Relaxed structures: Pbcm PbO(100) on P41212 SiO2(101)

3 cells of PbO(100) on 2 of SiO2(101), with [001] along [010]; the film is strained by +4.9% and +2.5% in the plane and +1.3% along its normal. The learned potential PET-MAD placed the film on the substrate, for up to three pairs of terminations. DFT then relaxed up to 6 Å on each side of the interface, with the rest of the substrate held and the rest of the film rigid, and the same atoms of each slab alone.

The interface (128 O, 48 Pb and 40 Si atoms), relaxed in r2SCAN+rVV10:
216
Lattice="4.9536 0 0 0 16.9154 0 0 0 56" pbc="T T F"
O 3.907 5.023 7.003
O 3.907 13.48 7.003
Si 4.208 5.911 8.218
O 3.921 7.579 8.156
Si 4.208 14.369 8.218
O 3.921 16.037 8.156
O 0.823 5.942 8.758
O 0.823 14.4 8.758
O 2.117 0.856 8.968
O 4.556 1.629 8.968
O 2.117 9.314 8.968
O 4.556 10.087 8.968
Si 1.109 2.041 9.075
Si 1.109 10.499 9.075
Si 3.637 0.254 9.204
Si 3.637 8.712 9.204
O 1.571 3.469 9.421
O 1.571 11.927 9.421
O 3.326 5.465 9.58
O 3.326 13.923 9.58
Si 1.78 5.123 9.712
Si 1.78 13.581 9.712
O 3.789 8.297 10.746
O 3.789 16.755 10.746
O 1.321 5.317 11.238
O 1.321 13.775 11.238
Si 3.987 0.318 12.284
O 3.653 1.9 12.286
Si 3.987 8.776 12.284
O 3.653 10.358 12.286
O 0.569 0.077 12.716
Si 0.964 4.868 12.726
O 0.569 8.535 12.716
Si 0.964 13.326 12.726
O 4.385 4.381 12.819
O 4.385 12.838 12.819
O 1.908 3.646 13.192
O 1.908 12.104 13.192
Si 3.441 3.158 13.286
O 3.046 7.95 13.296
Si 3.441 11.616 13.286
O 3.046 16.408 13.296
O 1.174 6.131 13.705
Si 1.513 7.708 13.73
O 1.174 14.589 13.705
Si 1.513 16.166 13.73
O 3.779 2.687 14.791
O 3.779 11.144 14.791
O 1.302 8.242 15.236
O 1.302 16.699 15.236
Si 3.989 3.22 16.297
O 3.651 4.797 16.321
Si 3.989 11.678 16.297
O 3.651 13.255 16.321
O 0.569 2.978 16.731
Si 0.964 7.77 16.741
O 0.569 11.436 16.731
Si 0.964 16.227 16.741
O 4.385 7.282 16.834
O 4.385 15.74 16.834
O 1.908 6.547 17.207
O 1.908 15.005 17.207
O 3.046 2.393 17.311
Si 3.441 6.06 17.301
O 3.046 10.851 17.311
Si 3.441 14.517 17.301
O 1.174 0.575 17.72
Si 1.513 2.152 17.745
O 1.174 9.033 17.72
Si 1.513 10.61 17.745
O 3.779 5.588 18.806
O 3.779 14.046 18.806
O 1.302 2.685 19.251
O 1.302 11.143 19.251
Si 3.989 6.121 20.312
O 3.651 7.698 20.336
Si 3.989 14.579 20.312
O 3.651 16.156 20.336
O 0.569 5.88 20.746
O 0.569 14.337 20.746
O 4.385 1.726 20.85
Si 0.964 2.213 20.756
O 4.385 10.183 20.85
Si 0.964 10.671 20.756
O 1.908 0.991 21.223
O 1.908 9.449 21.223
Si 3.441 0.503 21.316
O 3.046 5.295 21.326
Si 3.441 8.961 21.316
O 3.046 13.752 21.326
O 1.192 3.462 21.725
O 1.181 11.925 21.733
Si 1.503 5.038 21.767
Si 1.506 13.499 21.755
O 3.956 0.019 22.753
O 3.816 8.683 22.849
O 1.177 5.435 23.298
O 1.211 13.955 23.279
Si 4.52 0.279 24.235
O 0.888 8.352 24.439
Si 4.295 8.79 24.386
O 1.14 16.864 24.382
O 4.186 1.831 24.596
Si 1.152 4.864 24.817
Si 1.228 13.429 24.801
O 2.183 3.602 24.938
O 2.231 12.155 24.948
O 4.103 10.313 25.021
O 3.376 7.766 25.2
O 3.659 16.221 25.182
O 4.662 4.286 25.311
O 4.728 12.899 25.302
Si 3.615 3.064 25.451
Si 1.803 7.71 25.648
Si 3.646 11.739 25.593
Si 2.083 16.26 25.603
O 1.704 14.651 25.726
O 1.516 6.092 25.766
O 1.874 0.148 26.94
O 1.562 8.453 26.994
Pb 2.867 2.059 27.919
Pb 0.357 15.194 28.153
Pb 2.919 12.498 28.361
O 0.822 2.346 28.53
Pb 0.407 4.647 28.606
Pb 0.451 9.726 28.714
Pb 2.85 7.215 28.795
O 0.777 12.88 28.774
O 3.089 14.607 28.777
O 3.277 3.893 29.122
O 3.094 9.371 29.322
O 0.7 7.636 29.513
O 3.32 0.859 29.617
O 0.751 16.148 30.145
O 3.255 12.124 30.432
Pb 0.369 1.423 30.514
Pb 2.875 15.743 30.674
O 0.727 4.786 30.791
O 0.767 10.508 30.938
O 3.182 6.474 31.033
Pb 0.483 12.657 31.016
Pb 2.905 4.31 31.308
Pb 2.933 10.028 31.381
Pb 0.417 6.909 31.55
Pb 2.91 1.464 34.398
Pb 0.434 4.05 34.4
Pb 2.91 7.103 34.398
Pb 0.434 9.688 34.4
Pb 2.91 12.741 34.398
Pb 0.434 15.327 34.4
O 0.677 1.892 34.969
O 3.17 3.628 34.965
O 0.677 7.531 34.969
O 3.17 9.266 34.965
O 0.677 13.169 34.969
O 3.17 14.905 34.965
O 3.164 0.806 36.518
O 0.691 4.711 36.52
O 3.164 6.445 36.518
O 0.691 10.349 36.52
O 3.164 12.083 36.518
O 0.691 15.988 36.52
Pb 0.437 1.233 37.084
Pb 2.91 4.283 37.09
Pb 0.437 6.872 37.084
Pb 2.91 9.921 37.09
Pb 0.437 12.51 37.084
Pb 2.91 15.56 37.09
Pb 2.91 1.464 40.39
Pb 0.434 4.05 40.392
Pb 2.91 7.103 40.39
Pb 0.434 9.688 40.392
Pb 2.91 12.741 40.39
Pb 0.434 15.327 40.392
O 0.677 1.892 40.96
O 3.17 3.628 40.957
O 0.677 7.531 40.96
O 3.17 9.266 40.957
O 0.677 13.169 40.96
O 3.17 14.905 40.957
O 3.164 0.806 42.51
O 0.691 4.711 42.511
O 3.164 6.445 42.51
O 0.691 10.349 42.511
O 3.164 12.083 42.51
O 0.691 15.988 42.511
Pb 0.437 1.233 43.076
Pb 2.91 4.283 43.081
Pb 0.437 6.872 43.076
Pb 2.91 9.921 43.081
Pb 0.437 12.51 43.076
Pb 2.91 15.56 43.081
Pb 2.894 1.416 46.286
Pb 0.418 4.017 46.283
Pb 2.894 7.055 46.286
Pb 0.418 9.655 46.283
Pb 2.894 12.693 46.286
Pb 0.418 15.294 46.283
O 0.721 1.863 46.862
O 3.196 3.574 46.858
O 0.721 7.501 46.862
O 3.196 9.212 46.858
O 0.721 13.14 46.862
O 3.196 14.851 46.858
O 3.205 0.751 48.383
O 0.729 4.679 48.381
O 3.205 6.39 48.383
O 0.729 10.317 48.381
O 3.205 12.028 48.383
O 0.729 15.956 48.381
Pb 0.418 1.197 48.958
Pb 2.895 4.232 48.955
Pb 0.418 6.835 48.958
Pb 2.895 9.87 48.955
Pb 0.418 12.474 48.958
Pb 2.895 15.509 48.955

The strained slab of Pbcm PbO(100) alone (48 O and 48 Pb atoms), relaxed in r2SCAN+rVV10:
96
Lattice="4.9536 0 0 0 16.9154 0 0 0 33.6" pbc="T T F"
Pb 2.813 1.298 6.587
Pb 0.337 3.9 6.583
Pb 2.813 6.936 6.585
Pb 0.337 9.54 6.582
Pb 2.813 12.573 6.586
Pb 0.336 15.177 6.581
O 0.646 1.744 7.159
O 3.124 3.456 7.156
O 0.647 7.383 7.157
O 3.123 9.093 7.158
O 0.647 13.022 7.158
O 3.122 14.732 7.156
O 3.116 0.638 8.685
O 0.64 4.566 8.679
O 3.116 6.277 8.683
O 0.64 10.206 8.678
O 3.114 11.915 8.684
O 0.64 15.843 8.677
Pb 0.338 1.083 9.258
Pb 2.813 4.12 9.255
Pb 0.339 6.723 9.257
Pb 2.814 9.761 9.255
Pb 0.338 12.36 9.258
Pb 2.813 15.397 9.254
Pb 2.832 1.346 12.459
Pb 0.355 3.931 12.461
Pb 2.832 6.984 12.459
Pb 0.355 9.569 12.461
Pb 2.832 12.623 12.459
Pb 0.355 15.208 12.461
O 0.599 1.774 13.03
O 3.091 3.509 13.026
O 0.599 7.412 13.03
O 3.091 9.148 13.026
O 0.599 13.051 13.03
O 3.091 14.786 13.026
O 3.085 0.688 14.579
O 0.613 4.592 14.581
O 3.085 6.326 14.579
O 0.613 10.231 14.581
O 3.085 11.965 14.579
O 0.613 15.869 14.581
Pb 0.358 1.115 15.145
Pb 0.358 6.753 15.145
Pb 0.358 12.392 15.145
Pb 2.832 4.164 15.151
Pb 2.832 9.803 15.151
Pb 2.832 15.441 15.151
Pb 2.832 1.346 18.451
Pb 0.355 3.931 18.453
Pb 2.832 6.984 18.451
Pb 0.355 9.569 18.453
Pb 2.832 12.623 18.451
Pb 0.355 15.208 18.453
O 0.599 1.774 19.022
O 3.091 3.509 19.018
O 0.599 7.412 19.022
O 3.091 9.148 19.018
O 0.599 13.051 19.022
O 3.091 14.786 19.018
O 3.085 0.688 20.571
O 0.613 4.592 20.572
O 3.085 6.326 20.571
O 0.613 10.231 20.572
O 3.085 11.965 20.571
O 0.613 15.869 20.572
Pb 0.358 1.115 21.137
Pb 2.832 4.164 21.143
Pb 0.358 6.753 21.137
Pb 2.832 9.803 21.143
Pb 0.358 12.392 21.137
Pb 2.832 15.441 21.143
Pb 2.816 1.298 24.348
Pb 0.34 3.898 24.344
Pb 2.816 6.936 24.348
Pb 0.34 9.537 24.344
Pb 2.816 12.575 24.348
Pb 0.34 15.175 24.344
O 0.643 1.744 24.923
O 3.118 3.455 24.919
O 0.643 7.383 24.923
O 3.118 9.094 24.919
O 0.643 13.021 24.923
O 3.118 14.732 24.919
O 3.126 0.633 26.444
O 0.651 4.56 26.442
O 3.126 6.271 26.444
O 0.651 10.199 26.442
O 3.126 11.909 26.444
O 0.651 15.837 26.442
Pb 0.34 1.078 27.019
Pb 2.817 4.113 27.016
Pb 0.34 6.717 27.019
Pb 2.817 9.752 27.016
Pb 0.34 12.355 27.019
Pb 2.817 15.39 27.016
